Relaxed structures: SnSb3

In SnSb3, every Sn atom was replaced by Si, Ge or Pb. Each began in the structure of SnSb3, and the atoms and the lattice relaxed within its symmetry.

SnSb3 (R-3m), relaxed in MS2 (VASP):
{"group": "R-3m", "cell": {"a": 8.556, "c": 10.726}, "sites": [["Sb", "18h", 0.0039, 0.502, 0.2432], ["Sn", "6c", 0, 0, 0.2445]]}

SnSb3 (R-3m), relaxed in SCAN+rVV10 (VASP):
{"group": "R-3m", "cell": {"a": 8.602, "c": 10.758}, "sites": [["Sb", "18h", 0.001, 0.5005, 0.2436], ["Sn", "6c", 0, 0, 0.2484]]}

SiSb3 (R-3m), relaxed in PBEsol (VASP):
{"group": "R-3m", "cell": {"a": 8.2, "c": 11.003}, "sites": [["Sb", "18h", 0.0163, 0.5082, 0.7677], ["Si", "6c", 0, 0, 0.2367]]}

SiSb3 (R-3m), relaxed in MS2 (VASP):
{"group": "R-3m", "cell": {"a": 8.181, "c": 11.079}, "sites": [["Sb", "18h", 0.0168, 0.5084, 0.7683], ["Si", "6c", 0, 0, 0.2322]]}

SiSb3 (R-3m), relaxed in SCAN+rVV10 (VASP):
{"group": "R-3m", "cell": {"a": 8.222, "c": 11.068}, "sites": [["Sb", "18h", 0.0156, 0.5078, 0.7674], ["Si", "6c", 0, 0, 0.2324]]}

GeSb3 (R-3m), relaxed in r2SCAN (VASP):
{"group": "R-3m", "cell": {"a": 8.305, "c": 11.721}, "sites": [["Ge", "6c", 0, 0, 0.2324], ["Sb", "18h", 0.0134, 0.5067, 0.773]]}

GeSb3 (R-3m), relaxed in MS2 (VASP):
{"group": "R-3m", "cell": {"a": 8.262, "c": 10.839}, "sites": [["Ge", "6c", 0, 0, 0.2447], ["Sb", "18h", 0.0113, 0.5056, 0.7653]]}

GeSb3 (R-3m), relaxed in SCAN+rVV10 (VASP):
{"group": "R-3m", "cell": {"a": 8.299, "c": 10.872}, "sites": [["Ge", "6c", 0, 0, 0.2422], ["Sb", "18h", 0.0097, 0.5049, 0.7643]]}

PbSb3 (R-3m), relaxed in r2SCAN (VASP):
{"group": "R-3m", "cell": {"a": 8.773, "c": 11.729}, "sites": [["Pb", "6c", 0, 0, 0.242], ["Sb", "18h", 0.0107, 0.5054, 0.2299]]}

PbSb3 (R-3m), relaxed in PBEsol (VASP):
{"group": "R-3m", "cell": {"a": 8.72, "c": 11.134}, "sites": [["Pb", "6c", 0, 0, 0.2374], ["Sb", "18h", 0.0125, 0.5062, 0.2381]]}

PbSb3 (R-3m), relaxed in MS2 (VASP):
{"group": "R-3m", "cell": {"a": 8.7, "c": 11.003}, "sites": [["Pb", "6c", 0, 0, 0.2374], ["Sb", "18h", 0.0123, 0.5062, 0.2399]]}

PbSb3 (R-3m), relaxed in SCAN+rVV10 (VASP):
{"group": "R-3m", "cell": {"a": 8.7, "c": 10.994}, "sites": [["Pb", "6c", 0, 0, 0.2387], ["Sb", "18h", 0.0093, 0.5047, 0.2412]]}

GeSb3 (R-3m), held on the lattice of SnSb3, relaxed in r2SCAN (VASP):
{"group": "R-3m", "cell": {"a": 8.616, "c": 11.457}, "sites": [["Ge", "6c", 0, 0, 0.2324], ["Sb", "18h", 0.0134, 0.5067, 0.7742]]}

GeSb3 (R-3m), held on the lattice of SnSb3, relaxed in PBEsol (VASP):
{"group": "R-3m", "cell": {"a": 8.581, "c": 10.83}, "sites": [["Ge", "6c", 0, 0, 0.2412], ["Sb", "18h", 0.0111, 0.5056, 0.7681]]}

GeSb3 (R-3m), held on the lattice of SnSb3, relaxed in MS2 (VASP):
{"group": "R-3m", "cell": {"a": 8.557, "c": 10.727}, "sites": [["Ge", "6c", 0, 0, 0.242], ["Sb", "18h", 0.0101, 0.505, 0.7666]]}

GeSb3 (R-3m), held on the lattice of SnSb3, relaxed in SCAN+rVV10 (VASP):
{"group": "R-3m", "cell": {"a": 8.608, "c": 10.767}, "sites": [["Ge", "6c", 0, 0, 0.2413], ["Sb", "18h", 0.0088, 0.5044, 0.7653]]}
